Relaxed point defects in CeO2 (Fm-3m)

Each is one defect in a periodic cell, named by the atoms that it adds and removes. Nearby atoms may have rearranged, and its site needn't be the most stable one. Unless it was free, the lattice is the bulk crystal's, which may come from another functional.

One Ce vacancy (Ce19O40, charge +3, atomic moments summing to 0.9 μB), loosely relaxed in HSE06:
59
Lattice="-2.7188 5.4376 8.1563 8.1563 5.4376 2.7188 -8.1563 5.4376 -2.7188" pbc="T T T"
O -4.415 4.114 -1.347
O -4.033 6.846 -1.339
O -6.695 6.974 -1.275
O -7.675 6.015 -0.935
Ce -2.954 2.872 -0.06
Ce -0.03 5.376 -0.009
Ce -2.661 8.164 0.007
Ce -5.451 5.547 0.103
O -1.399 3.725 1.321
O -4.131 4.134 1.338
O 1.35 7.084 1.334
O -4.146 9.561 1.329
O 1.339 4.25 1.381
O -1.343 6.557 1.439
O -4.08 6.817 1.424
O -6.785 6.803 1.454
O -1.497 9.282 1.54
Ce 2.74 5.47 2.712
Ce -5.427 8.13 2.73
Ce -2.779 10.743 2.732
Ce 0.011 2.756 2.798
Ce -2.741 5.38 2.764
Ce -0.114 8.043 2.788
O -9.339 9.234 3.924
O 1.321 9.464 3.942
O -1.441 12.225 3.913
O -1.369 4.1 4.034
O -4.041 9.494 4.031
O 1.325 4.031 4.102
O 1.434 6.719 4.088
O 4.259 6.836 4.072
O -6.703 9.493 4.084
O -4.247 12.187 4.088
O -4.076 6.767 4.215
O -1.34 6.816 4.211
O -1.401 9.516 4.156
Ce 0.024 5.276 5.441
Ce 2.694 8.113 5.41
Ce -2.77 8.239 5.359
Ce -0.017 10.835 5.378
Ce -5.528 10.917 5.446
Ce -2.762 13.541 5.445
O -4.258 9.44 6.724
O 4.07 9.47 6.7
O -1.363 12.012 6.726
O 1.125 6.79 6.816
O -1.404 9.304 6.824
O 1.362 9.477 6.755
O 1.351 12.165 6.773
O -4.042 12.13 6.853
O -1.738 6.538 6.974
O -3.914 6.639 7.1
O -2.811 5.934 7.441
Ce 0.034 13.464 7.994
Ce 2.712 10.745 8.115
Ce 0.07 8.255 8.184
O 3.899 9.295 9.304
O 1.289 9.546 9.49
O 1.458 12.245 9.471

One Ce vacancy (Ce19O40, charge +2, atomic moments summing to 1.7 μB), loosely relaxed in HSE06:
59
Lattice="-2.7188 5.4376 8.1563 8.1563 5.4376 2.7188 -8.1563 5.4376 -2.7188" pbc="T T T"
O -4.138 4.101 -1.347
O -4.089 6.723 -1.34
O -6.675 6.96 -1.193
Ce -2.893 2.896 0.016
Ce -5.588 5.421 -0.025
Ce -2.87 7.941 0.008
O -1.369 9.728 0.697
O -1.191 1.432 0.815
O -1.41 4.107 1.349
O 1.354 4.121 1.299
O 1.381 6.727 1.303
O -1.389 6.842 1.344
O -6.849 6.794 1.418
O -4.03 9.483 1.372
O -4.144 4.079 1.456
O -4.13 6.762 1.459
O 1.394 9.343 1.504
Ce 0.133 2.792 2.705
Ce 2.765 5.416 2.686
Ce 0.133 8.054 2.717
Ce -2.7 5.426 2.77
Ce -5.463 8.149 2.76
Ce -2.873 10.863 2.769
O -9.434 9.355 3.916
O -1.388 9.484 3.865
O -1.388 12.238 3.864
O -1.341 4.08 4.017
O 1.417 4.059 4.046
O -1.355 6.761 4.012
O 1.41 6.784 4.054
O 4.126 6.793 4.093
O -6.773 9.502 4.088
O -4.071 9.526 4.052
O 1.311 9.491 4.137
O -4.062 12.193 4.056
O -4.105 6.803 4.331
Ce -2.584 8.193 5.369
Ce -5.453 10.86 5.439
Ce -0.018 10.865 5.372
Ce -2.588 13.535 5.359
Ce -0.04 5.423 5.479
Ce 2.693 8.135 5.482
O -1.207 6.947 6.603
O -1.401 9.552 6.702
O -1.39 12.177 6.699
O 1.413 6.782 6.816
O -4.123 9.477 6.763
O 1.323 9.521 6.781
O 1.324 12.203 6.784
O -4.102 12.3 6.77
O 4.054 9.489 7.025
O -4.085 15.202 7.551
O -3.804 6.857 7.664
Ce -0.068 8.088 8.13
Ce -2.75 10.87 8.111
Ce 2.528 10.862 8.053
Ce -0.093 13.644 8.126
O 1.395 9.473 9.492
O 1.439 12.229 9.504

One Ce vacancy (Ce19O40, charge +1, atomic moments summing to 0.9 μB), loosely relaxed in HSE06:
59
Lattice="-2.7188 5.4376 8.1563 8.1563 5.4376 2.7188 -8.1563 5.4376 -2.7188" pbc="T T T"
O -7.842 5.48 -2.142
O -4.345 6.824 -1.35
O -4.203 4.069 -1.339
Ce -2.785 2.744 -0.15
Ce -0.039 5.425 -0.004
Ce -2.73 8.211 -0.022
Ce -5.322 5.443 0.144
O -6.759 6.838 1.193
O 1.315 6.958 1.345
O -4.205 9.55 1.345
O 1.067 10.029 1.274
O -1.377 3.822 1.367
O 1.353 4.02 1.415
O -4.074 4.109 1.351
O -1.339 6.606 1.385
O -4.051 6.81 1.387
O -0.381 11.706 1.363
O -1.61 9.247 1.585
Ce -2.728 5.427 2.749
Ce 2.727 5.469 2.7
Ce -5.429 8.177 2.724
Ce -0.103 8.098 2.769
Ce -2.769 10.747 2.789
Ce -0.034 2.899 2.888
O -9.341 9.353 3.945
O 1.391 9.504 3.997
O -1.367 12.278 3.977
O 1.291 4.11 4.145
O -1.39 4.156 4.076
O -4.074 6.756 4.074
O -1.354 6.822 4.088
O 1.436 6.796 4.084
O 4.311 6.796 4.051
O -4.05 9.477 4.07
O -6.718 9.563 4.115
O -4.085 12.175 4.085
O -1.339 9.537 4.176
Ce 2.763 8.141 5.42
Ce -5.463 10.905 5.434
Ce -0.026 10.895 5.377
Ce -0.019 5.477 5.538
Ce -2.727 8.106 5.528
Ce -2.769 13.621 5.483
O -4.233 6.947 6.718
O 1.354 9.549 6.73
O 4.077 9.479 6.749
O 1.31 12.288 6.683
O 1.44 6.849 6.809
O -1.188 6.974 6.751
O -4.126 9.578 6.794
O -1.379 9.582 6.838
O -4.183 12.221 6.831
O -1.427 12.181 6.758
Ce 0.072 8.283 8.019
Ce -0.019 13.569 8.01
Ce 2.774 10.88 8.189
O 3.945 9.392 9.391
O 1.338 9.571 9.498
O 1.278 12.23 9.451

One Ce vacancy (Ce19O40, atomic moments summing to 1.7 μB), loosely relaxed in HSE06:
59
Lattice="-2.7188 5.4376 8.1563 8.1563 5.4376 2.7188 -8.1563 5.4376 -2.7188" pbc="T T T"
O -7.223 6.291 -2.108
O -4.279 6.818 -1.377
Ce -2.668 2.671 -0.035
Ce -0.018 5.404 0.017
Ce -5.354 5.282 0.067
Ce -2.666 8.203 0.052
O -6.833 6.744 1.048
O -1.381 4.12 1.316
O -4.154 9.502 1.341
O 1.361 3.852 1.371
O -4.084 4.026 1.357
O 4.088 4.16 1.384
O -4.066 6.748 1.356
O 1.346 6.67 1.352
O -1.327 6.771 1.475
O -1.508 9.379 1.497
O 1.54 9.329 1.553
Ce -2.732 5.46 2.732
Ce 2.709 5.458 2.72
Ce -5.446 8.14 2.653
Ce 0.008 8.181 2.719
Ce -2.694 10.884 2.669
Ce -0.164 2.747 2.76
O -9.327 9.343 3.92
O -1.377 4.106 4.006
O -4.093 6.845 3.995
O -4.069 9.537 4.035
O 1.303 4.05 4.099
O 1.372 6.761 4.06
O 4.051 6.764 4.052
O -6.709 9.555 4.077
O -1.346 9.583 4.088
O -4.199 12.265 4.108
O 6.691 6.935 4.222
O 1.365 9.488 4.197
O -1.404 12.272 4.162
O -1.379 6.805 4.364
Ce -2.827 8.266 5.345
Ce 0.063 5.321 5.388
Ce 2.719 8.131 5.443
Ce -0.028 10.886 5.409
Ce -5.48 10.897 5.453
Ce -2.775 13.626 5.512
O -4.153 6.973 6.635
O 1.326 12.279 6.644
O -4.041 9.595 6.748
O 1.152 6.843 6.776
O -1.304 9.311 6.782
O -6.71 9.533 6.788
O 4.109 9.561 6.75
O -1.404 12.101 6.839
O 1.429 9.575 6.859
O -4.149 12.219 6.881
O -1.794 6.309 7.551
Ce -0.019 13.584 8.138
Ce 0.199 8.37 8.179
Ce 2.82 10.927 8.183
O 3.962 9.397 9.375
O 1.334 12.256 9.478

One Ce vacancy (Ce19O40, charge -1, atomic moments summing to 0.8 μB), loosely relaxed in HSE06:
59
Lattice="-2.7188 5.4376 8.1563 8.1563 5.4376 2.7188 -8.1563 5.4376 -2.7188" pbc="T T T"
O -4.051 4.049 -1.325
O -6.671 6.915 -1.196
Ce -2.711 2.703 0.018
Ce -5.519 5.393 -0.016
Ce -2.861 8.006 -0.029
O -1.185 9.744 0.459
O 1.355 4.08 1.284
O -1.354 4.169 1.321
O -4.143 6.749 1.309
O -6.836 6.748 1.425
O 1.314 6.713 1.4
O 3.989 6.76 1.384
O -1.415 6.924 1.374
O -3.963 9.47 1.39
O -4.074 4.03 1.496
O 1.449 9.331 1.535
Ce 0.021 2.675 2.659
Ce -2.711 5.42 2.73
Ce 2.72 5.394 2.71
Ce -5.446 8.163 2.719
Ce -2.78 10.972 2.747
Ce 0.092 8.06 2.78
O -1.345 9.505 3.774
O -9.386 9.358 3.928
O -1.356 4.04 4.003
O -4.092 6.794 3.977
O 1.424 4.039 4.055
O -1.387 6.729 4.066
O 1.332 6.776 4.109
O 3.981 6.751 4.08
O -6.763 9.53 4.105
O -4.083 9.528 4.104
O -4.033 12.245 4.053
O 1.354 9.469 4.168
O -1.358 12.205 4.171
O 6.601 6.948 4.254
Ce -2.737 8.112 5.444
Ce -5.426 10.841 5.448
Ce 0.003 10.849 5.439
Ce -2.589 13.57 5.433
Ce -0.034 5.42 5.486
Ce 2.711 8.16 5.503
O -4.274 6.964 6.604
O -1.22 6.924 6.659
O -1.394 9.536 6.683
O 1.423 6.795 6.814
O 1.342 9.545 6.81
O -4.066 9.58 6.814
O -6.797 12.154 6.769
O -4.082 12.319 6.769
O 1.361 12.258 6.823
O -1.352 12.191 6.853
O 4.08 9.533 7.077
O -4.002 15.076 7.311
Ce -0.059 8.101 8.131
Ce -2.734 10.883 8.14
Ce 2.648 10.99 8.136
Ce -0.05 13.627 8.193
O 1.401 9.474 9.526

One Ce vacancy (Ce19O40, charge -2), loosely relaxed in HSE06:
59
Lattice="-2.7188 5.4376 8.1563 8.1563 5.4376 2.7188 -8.1563 5.4376 -2.7188" pbc="T T T"
O -4.025 4.048 -1.327
O -6.674 6.915 -1.17
Ce -2.823 8.054 -0.056
Ce -2.7 2.701 0.023
Ce -5.499 5.413 -0.006
Ce -0.016 5.439 -0.003
O -1.306 9.646 0.218
O 1.316 4.076 1.288
O -1.373 4.168 1.339
O -4.133 6.755 1.32
O 4.021 4.045 1.394
O 1.332 6.719 1.406
O 4.007 6.759 1.405
O -1.395 6.903 1.394
O -3.999 9.481 1.43
O -4.083 4.04 1.459
O -6.827 6.768 1.45
O 1.486 9.347 1.549
Ce 0.008 2.685 2.692
Ce -2.713 5.431 2.729
Ce 2.71 5.4 2.73
Ce -5.428 8.155 2.733
Ce -2.769 10.987 2.742
Ce 0.099 8.083 2.755
O -1.337 9.521 3.708
O -9.355 9.376 3.948
O -1.366 4.066 4.024
O -4.078 6.791 3.998
O 1.4 4.052 4.065
O -1.38 6.755 4.086
O 1.328 6.791 4.106
O 3.992 6.762 4.084
O -6.734 9.521 4.104
O -4.055 9.521 4.136
O -4.043 12.247 4.063
O 1.351 9.497 4.189
O -1.357 12.221 4.207
O 6.623 6.957 4.279
Ce -0.032 5.433 5.491
Ce -2.736 8.101 5.462
Ce 2.711 8.167 5.505
Ce -5.416 10.838 5.452
Ce 0.016 10.882 5.465
Ce -2.627 13.611 5.495
O -4.252 6.96 6.628
O -1.235 6.915 6.695
O -1.383 9.548 6.663
O 1.415 6.787 6.806
O -4.053 9.548 6.837
O 1.347 9.525 6.845
O -6.79 12.162 6.752
O -4.067 12.233 6.781
O 1.369 12.246 6.848
O -1.35 12.21 6.885
O 4.071 9.524 6.977
Ce -0.068 8.095 8.147
Ce 2.691 10.939 8.203
Ce -0.027 13.621 8.196
O 4.065 9.536 9.666

One Ce vacancy (Ce19O40, charge -3, atomic moments summing to 0.8 μB), loosely relaxed in HSE06:
59
Lattice="-2.7188 5.4376 8.1563 8.1563 5.4376 2.7188 -8.1563 5.4376 -2.7188" pbc="T T T"
O -6.636 6.929 -1.196
Ce -2.662 2.673 0.005
Ce -5.454 5.449 -0.034
Ce -2.69 8.183 -0.014
O -4.081 4.065 1.321
O -4.086 6.802 1.321
O -1.361 6.783 1.296
O -1.353 4.115 1.363
O 1.329 4.09 1.352
O 4.029 4.07 1.389
O -6.813 6.813 1.447
O 1.338 6.758 1.364
O 4.028 6.769 1.407
O -4.129 9.513 1.36
O -1.497 9.393 1.495
O 1.527 9.377 1.489
Ce -0.01 2.687 2.705
Ce -2.716 5.437 2.677
Ce 2.697 5.411 2.727
Ce -5.451 8.155 2.722
Ce -0.022 8.213 2.673
Ce -2.683 10.866 2.686
O -4.054 6.772 4.002
O -1.369 6.782 3.99
O -1.364 4.061 4.111
O 1.348 4.104 4.067
O 1.336 6.84 4.076
O 4.024 6.772 4.08
O -9.499 9.526 4.069
O -6.844 9.496 4.051
O -4.105 9.493 4.086
O -1.352 9.514 4.136
O 1.348 9.559 4.124
O -4.059 12.238 4.064
O -1.351 12.196 4.125
O 6.659 6.933 4.223
Ce 0.01 5.536 5.407
Ce 2.717 8.172 5.414
Ce -5.42 10.851 5.43
Ce -2.794 13.573 5.409
Ce -2.723 8.119 5.46
Ce 0.001 10.881 5.477
O -4.22 6.924 6.633
O -1.201 6.928 6.629
O 4.088 9.513 6.713
O 1.426 6.769 6.776
O -6.709 9.499 6.761
O -4.021 9.526 6.811
O 1.372 9.49 6.822
O -1.344 9.569 6.835
O -6.732 12.205 6.75
O -4.043 12.178 6.762
O -1.329 12.311 6.811
O 1.394 12.222 6.861
Ce -0.018 8.122 8.177
Ce -2.707 10.878 8.154
Ce 2.758 10.866 8.18
Ce 0.023 13.576 8.26
O 3.952 9.358 9.347

One Ce vacancy (Ce19O40, charge -4), relaxed in HSE06:
59
Lattice="-2.7188 5.4376 8.1563 8.1563 5.4376 2.7188 -8.1563 5.4376 -2.7188" pbc="T T T"
O -6.644 6.925 -1.211
Ce -2.69 2.679 -0.015
Ce -5.455 5.436 -0.039
Ce -2.692 8.196 -0.015
O -4.085 4.064 1.326
O -1.368 4.101 1.317
O -4.085 6.811 1.326
O -1.368 6.774 1.316
O 1.318 4.1 1.368
O 4.011 4.087 1.393
O -6.796 6.78 1.422
O 1.319 6.773 1.368
O 4.012 6.787 1.392
O -4.141 9.531 1.359
O -1.508 9.386 1.512
O 1.512 9.386 1.508
Ce -0.011 2.679 2.691
Ce -2.726 5.438 2.678
Ce 2.68 5.436 2.724
Ce -5.436 8.156 2.717
Ce -0.011 8.194 2.69
Ce -2.681 10.876 2.7
O -9.365 9.386 3.924
O -1.393 4.088 4.01
O -4.078 6.781 4.014
O -1.392 6.787 4.01
O 1.327 4.064 4.086
O 1.329 6.809 4.085
O 4.015 6.782 4.077
O -6.731 9.529 4.076
O -4.044 9.501 4.07
O -1.325 9.524 4.144
O 1.36 9.529 4.141
O -4.044 12.247 4.07
O -1.323 12.225 4.145
O 6.649 6.927 4.23
Ce 2.72 8.156 5.438
Ce -5.398 10.875 5.429
Ce -0.035 5.437 5.456
Ce -2.705 8.116 5.465
Ce 0.008 10.874 5.477
Ce -2.704 13.632 5.464
O -4.23 6.926 6.647
O -1.209 6.926 6.644
O 4.08 9.53 6.733
O 1.424 6.782 6.796
O -6.728 9.524 6.762
O -4.035 9.539 6.786
O -1.349 9.538 6.838
O 1.368 9.502 6.828
O -6.728 12.224 6.762
O -4.036 12.211 6.787
O -1.348 12.211 6.838
O 1.369 12.248 6.83
Ce -0.025 8.116 8.169
Ce -2.717 10.875 8.156
Ce 2.738 10.873 8.194
Ce -0.027 13.634 8.169
O 3.928 9.385 9.366

One interstitial Ce atom (Ce21O40, charge +4), loosely relaxed in r2SCAN:
61
Lattice="-2.7188 5.4376 8.1563 8.1563 5.4376 2.7188 -8.1563 5.4376 -2.7188" pbc="T T T"
O -6.787 6.782 -1.397
O -4.098 4.082 -1.311
O -4.09 6.786 -1.341
Ce -2.716 2.719 -0.002
Ce -5.438 5.476 0.04
Ce -2.723 8.158 -0.002
O -1.34 4.081 1.307
O 1.373 4.087 1.325
O -1.348 6.785 1.333
O -1.345 9.522 1.334
O -4.058 4.087 1.368
O 4.061 4.086 1.378
O -6.801 6.825 1.391
O -4.025 6.79 1.377
O 1.346 6.782 1.388
O 4.063 6.791 1.406
O -4.03 9.521 1.374
O 1.348 9.527 1.39
Ce 0.021 2.713 2.408
Ce -2.675 5.4 2.718
Ce -8.161 8.162 2.716
Ce -5.131 8.153 2.737
Ce -0.044 8.154 2.676
Ce -2.676 10.903 2.718
Ce 2.721 5.407 2.757
O 6.814 6.787 4.023
O -9.513 9.487 4.041
O -1.32 4.053 4.081
O 1.357 4.056 4.11
O -4.043 6.784 4.087
O -1.364 6.825 4.064
O 1.374 6.828 4.071
O 4.102 6.787 4.091
O -6.834 9.49 4.07
O -4.048 9.524 4.089
O -1.362 9.489 4.065
O 1.373 9.488 4.07
O -4.11 12.217 4.066
O -1.326 12.259 4.08
Ce 0 5.76 5.438
Ce 2.764 8.157 5.398
Ce 0.001 10.566 5.436
Ce -5.483 10.839 5.434
Ce -3.033 13.597 5.41
Ce -2.754 8.158 5.478
O -4.101 6.788 6.778
O -1.372 6.825 6.8
O 1.368 6.825 6.804
O -4.1 9.524 6.78
O -1.367 9.489 6.801
O 1.364 9.489 6.803
O 4.046 9.53 6.781
O -4.13 12.228 6.777
O -1.358 12.259 6.758
O 1.328 12.261 6.791
Ce -2.718 10.903 8.111
Ce 0.045 8.153 8.19
Ce 2.677 10.903 8.151
Ce -0.021 13.59 8.459
O 4.024 9.519 9.495
Ce 5.437 10.839 10.824

One interstitial Ce atom (Ce21O40, charge +2, atomic moments summing to 1.9 μB), loosely relaxed in r2SCAN:
61
Lattice="-2.7188 5.4376 8.1563 8.1563 5.4376 2.7188 -8.1563 5.4376 -2.7188" pbc="T T T"
O -6.779 6.776 -1.405
O -4.082 4.087 -1.303
O -4.094 6.794 -1.343
Ce -2.72 2.717 -0.001
Ce -5.44 5.466 0.039
Ce -2.724 8.155 0.004
O -1.353 4.089 1.3
O 1.378 4.095 1.315
O -1.345 6.791 1.339
O -1.345 9.517 1.337
O -4.055 4.081 1.375
O 4.065 4.08 1.376
O -6.795 6.813 1.378
O -4.02 6.78 1.366
O 1.344 6.775 1.396
O 4.074 6.783 1.417
O -4.022 9.526 1.365
O 1.344 9.533 1.393
Ce 0.022 2.715 2.435
Ce -2.678 5.405 2.718
Ce -8.16 8.164 2.712
Ce -5.165 8.152 2.734
Ce -0.032 8.158 2.675
Ce -2.68 10.904 2.718
Ce 2.718 5.402 2.759
O 6.804 6.782 4.016
O -9.519 9.499 4.049
O -1.335 4.063 4.073
O 1.361 4.064 4.1
O -4.037 6.775 4.091
O -1.364 6.83 4.054
O 1.381 6.832 4.068
O 4.098 6.792 4.092
O -6.822 9.502 4.078
O -4.04 9.532 4.094
O -1.365 9.484 4.055
O 1.38 9.483 4.069
O -4.121 12.212 4.058
O -1.337 12.249 4.071
Ce 0.004 5.722 5.434
Ce 2.758 8.158 5.399
Ce 0.005 10.602 5.435
Ce -5.481 10.84 5.433
Ce -3.004 13.589 5.416
Ce -2.757 8.156 5.467
O -4.097 6.792 6.78
O -1.379 6.83 6.799
O 1.367 6.832 6.814
O -4.096 9.517 6.782
O -1.379 9.483 6.799
O 1.368 9.483 6.813
O 4.038 9.535 6.777
O -4.14 12.22 6.792
O -1.362 12.25 6.768
O 1.335 12.252 6.797
Ce -2.714 10.907 8.113
Ce 2.676 10.908 8.149
Ce -2.715 16.277 8.112
Ce 0.036 8.159 8.191
Ce -0.015 13.59 8.431
O 4.016 9.526 9.508

One interstitial Ce atom (Ce21O40), loosely relaxed in r2SCAN:
61
Lattice="-2.7188 5.4376 8.1563 8.1563 5.4376 2.7188 -8.1563 5.4376 -2.7188" pbc="T T T"
O -6.786 6.78 -1.4
O -4.084 4.082 -1.313
O -4.092 6.791 -1.347
Ce -2.72 2.716 -0.003
Ce -5.435 5.466 0.031
Ce -2.719 8.156 -0.008
O -1.354 4.081 1.305
O 1.374 4.089 1.323
O -1.35 6.791 1.34
O -1.349 9.518 1.34
O -4.06 4.082 1.367
O 4.063 4.081 1.374
O -6.794 6.816 1.38
O -4.024 6.789 1.363
O 1.344 6.778 1.391
O 4.074 6.789 1.405
O -4.028 9.52 1.361
O 1.345 9.532 1.39
Ce 0.012 2.714 2.44
Ce -2.684 5.405 2.718
Ce 2.722 5.411 2.749
Ce -8.158 8.171 2.714
Ce -5.157 8.153 2.735
Ce -0.035 8.157 2.677
Ce -2.686 10.901 2.717
O 6.803 6.786 4.023
O -1.337 4.062 4.075
O 1.362 4.063 4.099
O -4.039 6.78 4.092
O -1.365 6.828 4.062
O 1.374 6.828 4.072
O 4.095 6.791 4.089
O -9.519 9.497 4.051
O -6.821 9.499 4.077
O -4.043 9.529 4.093
O -1.367 9.487 4.061
O 1.375 9.488 4.068
O -4.113 12.215 4.064
O -1.337 12.253 4.077
Ce -0.002 5.713 5.435
Ce 2.762 8.16 5.402
Ce -0.002 10.602 5.436
Ce -5.473 10.846 5.438
Ce -3.001 13.593 5.421
Ce -2.754 8.158 5.47
O -4.094 6.795 6.779
O -1.374 6.827 6.799
O 1.367 6.825 6.805
O -4.094 9.516 6.782
O -1.374 9.486 6.802
O 1.367 9.488 6.807
O 4.045 9.53 6.781
O -4.128 12.225 6.789
O 1.34 12.25 6.797
O -1.36 12.251 6.768
Ce -2.72 10.901 8.12
Ce 0.038 8.157 8.189
Ce 2.688 10.897 8.156
Ce -0.018 13.59 8.43
O 4.026 9.519 9.507
Ce 5.435 10.842 10.831

One interstitial Ce atom (Ce40O78, charge +3, atomic moments summing to 0.9 μB), relaxed in r2SCAN:
118
Lattice="-8.1563 5.4376 8.1563 -8.1563 -8.1563 5.4376 8.1563 5.4376 8.1563" pbc="T T T"
O -1.368 -1.348 1.372
Ce -2.713 -0.001 2.719
O -4.07 -4.078 4.078
O -4.067 -1.399 4.076
O -1.362 -1.362 4.088
O -1.313 1.349 4.067
O -4.093 1.378 4.094
O 1.37 1.363 4.075
Ce -2.691 -2.746 5.448
Ce -5.437 -0.297 5.443
Ce 0.033 -0.034 5.444
Ce -5.439 2.721 5.437
Ce -2.42 2.719 5.437
Ce 2.719 2.719 5.437
Ce -5.437 -5.401 5.455
O -6.796 -6.797 6.787
O -6.795 -4.089 6.801
O -4.08 -4.089 6.801
O -6.809 -1.404 6.813
O -4.064 -1.404 6.813
O -1.35 -1.37 6.808
O -1.313 1.348 6.808
O -6.782 1.374 6.779
O -4.095 1.376 6.782
O 1.368 1.357 6.794
O -6.783 4.059 6.781
O -4.094 4.061 6.783
O -1.314 4.09 6.81
O 1.369 4.075 6.8
O 4.067 4.076 6.801
Ce -8.123 -5.444 8.123
Ce 2.719 5.394 8.127
Ce -5.437 -2.747 8.199
Ce -8.162 -0.002 8.158
Ce -2.713 -0.001 8.158
Ce 0.033 2.726 8.191
Ce -2.714 5.439 8.158
Ce 8.151 5.439 8.158
Ce -5.436 2.723 8.454
O -9.468 -4.066 9.505
O -6.787 -4.074 9.519
O -4.087 -4.075 9.518
O -9.507 -1.348 9.506
O -6.794 -1.349 9.516
O -4.081 -1.348 9.517
O -1.368 -1.348 9.505
O -9.511 1.37 9.519
O -1.363 1.369 9.519
O 1.362 1.37 9.512
O -1.35 4.089 9.527
O 1.362 4.079 9.527
O 4.076 4.079 9.526
O -6.808 1.359 9.556
O -4.067 1.358 9.557
O -6.808 4.093 9.56
O -4.067 4.093 9.562
Ce -8.123 -2.684 10.868
Ce -2.752 -2.684 10.868
Ce -10.847 0.029 10.865
Ce -5.438 -0.017 10.912
Ce -0.028 0.028 10.865
Ce -8.184 2.73 10.903
Ce -2.691 2.729 10.904
Ce 2.719 2.684 10.86
Ce -0.005 5.436 10.874
Ce -5.437 5.481 10.904
O -9.519 -1.357 12.225
O -6.796 -1.363 12.224
O -4.079 -1.363 12.224
O -1.356 -1.356 12.225
O -12.223 -1.318 12.237
O -9.516 1.36 12.235
O -6.804 1.359 12.234
O -4.071 1.359 12.236
O -1.359 1.36 12.234
O 1.352 1.36 12.235
O 1.348 4.038 12.233
O -6.796 4.083 12.245
O -4.079 4.082 12.245
O -1.356 4.075 12.245
O -4.088 6.8 12.232
O -1.406 6.785 12.222
O 1.376 6.814 12.249
Ce -8.184 -0.01 13.566
Ce -2.69 -0.01 13.566
Ce -5.438 2.736 13.558
Ce -0.027 2.691 13.605
Ce -2.753 5.403 13.601
Ce -0.302 8.156 13.596
O -12.237 -1.36 14.942
O -9.524 -1.37 14.942
O -6.808 -1.374 14.907
O -4.067 -1.374 14.909
O -1.351 -1.37 14.942
O -6.808 1.361 14.913
O -4.067 1.361 14.913
O -9.512 1.35 14.951
O -1.363 1.35 14.951
O -6.794 4.068 14.953
O -4.081 4.068 14.954
O -1.367 4.067 14.964
O -4.089 6.794 14.95
O -1.408 6.784 14.966
O -1.407 9.528 14.967
Ce -5.438 -0.005 16.014
Ce -10.909 -0.007 16.278
Ce -8.161 2.72 16.312
Ce -2.713 2.721 16.312
Ce -5.438 5.468 16.27
Ce -2.752 8.164 16.347
O -6.78 1.343 17.688
O -4.092 1.345 17.691
O -9.563 1.372 17.661
O -6.809 4.124 17.657
O -4.066 4.124 17.657
O -4.08 6.809 17.669
Ce -5.437 3.017 19.027
O -6.807 4.119 20.393

One interstitial Ce atom (Ce21O40, charge +4), relaxed in HSE06:
61
Lattice="-2.7188 5.4376 8.1563 8.1563 5.4376 2.7188 -8.1563 5.4376 -2.7188" pbc="T T T"
O -6.789 6.786 -1.397
O -4.095 4.079 -1.307
O -4.098 6.786 -1.339
Ce -2.717 2.717 -0.001
Ce -5.437 5.477 0.048
Ce -2.72 8.155 -0.003
O -1.341 4.08 1.302
O 1.367 4.087 1.322
O -1.34 6.787 1.333
O -1.34 9.523 1.332
O -4.054 4.086 1.376
O 4.059 4.087 1.38
O -6.801 6.827 1.391
O -4.023 6.792 1.375
O 1.352 6.786 1.391
O 4.06 6.793 1.412
O -4.022 9.517 1.376
O 1.351 9.525 1.391
Ce 0.019 2.717 2.39
Ce -2.667 5.396 2.714
Ce -8.159 8.161 2.715
Ce -5.114 8.154 2.734
Ce -0.048 8.157 2.668
Ce -2.668 10.916 2.714
Ce 2.72 5.393 2.768
O 6.816 6.792 4.02
O -9.513 9.485 4.04
O -1.324 4.048 4.08
O 1.355 4.049 4.112
O -4.044 6.786 4.083
O -1.358 6.823 4.062
O 1.373 6.824 4.076
O 4.101 6.786 4.095
O -6.834 9.487 4.071
O -4.045 9.524 4.084
O -1.36 9.49 4.062
O 1.373 9.49 4.076
O -4.113 12.223 4.067
O -1.323 12.263 4.08
Ce 0.001 5.764 5.434
Ce 2.769 8.156 5.386
Ce 0 10.551 5.435
Ce -5.488 10.835 5.436
Ce -3.046 13.59 5.416
Ce -2.766 8.155 5.483
O -4.101 6.787 6.774
O -1.371 6.822 6.794
O 1.359 6.824 6.806
O -4.101 9.523 6.774
O -1.372 9.489 6.794
O 1.359 9.49 6.806
O 4.044 9.525 6.786
O -4.134 12.23 6.777
O -1.354 12.262 6.758
O 1.324 12.264 6.789
Ce -2.72 10.914 8.103
Ce 0.049 8.157 8.203
Ce 2.668 10.915 8.154
Ce -0.019 13.593 8.478
O 4.023 9.517 9.494
Ce 5.437 10.834 10.821

One interstitial Ce atom (Ce21O40, charge +3, atomic moments summing to 1 μB), relaxed in HSE06:
61
Lattice="-2.7188 5.4376 8.1563 8.1563 5.4376 2.7188 -8.1563 5.4376 -2.7188" pbc="T T T"
O -6.799 6.791 -1.416
O -4.099 4.068 -1.292
O -4.106 6.79 -1.342
Ce -2.72 2.714 -0.004
Ce -2.72 8.151 -0.001
Ce -5.446 5.477 0.052
O -1.339 4.067 1.291
O 1.361 4.08 1.316
O -6.769 6.782 1.347
O -1.333 6.787 1.336
O -1.334 9.519 1.332
O -4.053 4.084 1.385
O 4.052 4.085 1.381
O -4.015 6.797 1.377
O 1.361 6.788 1.405
O 4.06 6.797 1.418
O -4.011 9.505 1.378
O 1.356 9.519 1.402
Ce 0.017 2.707 2.392
Ce -2.658 5.39 2.718
Ce -5.119 8.147 2.733
Ce -8.157 8.182 2.708
Ce -0.041 8.159 2.674
Ce -2.662 10.914 2.723
Ce 2.718 5.393 2.775
O -1.358 4.076 4.041
O 6.814 6.797 4.009
O -1.358 12.216 4.038
O 1.4 4.08 4.084
O -4.026 6.79 4.072
O -1.346 6.827 4.069
O 1.367 6.829 4.087
O 4.097 6.788 4.102
O -9.552 9.526 4.083
O -6.804 9.53 4.124
O -4.037 9.516 4.076
O -1.351 9.48 4.065
O 1.371 9.482 4.085
O -4.127 12.229 4.079
Ce 0.002 5.763 5.439
Ce 2.761 8.162 5.393
Ce 0 10.587 5.432
Ce -5.499 10.828 5.436
Ce -3.039 13.585 5.419
Ce -2.759 8.162 5.478
O -4.098 6.788 6.764
O -1.365 6.835 6.782
O 1.349 6.838 6.8
O -4.101 9.521 6.768
O -1.369 9.489 6.787
O 1.352 9.491 6.805
O 4.037 9.518 6.795
O -4.142 12.235 6.778
O -1.394 12.234 6.792
O 1.365 12.237 6.821
Ce -2.711 10.916 8.098
Ce 2.663 10.919 8.146
Ce 0.044 8.165 8.195
Ce -0.018 13.589 8.46
O 4.011 9.504 9.491
Ce 5.441 10.828 10.813
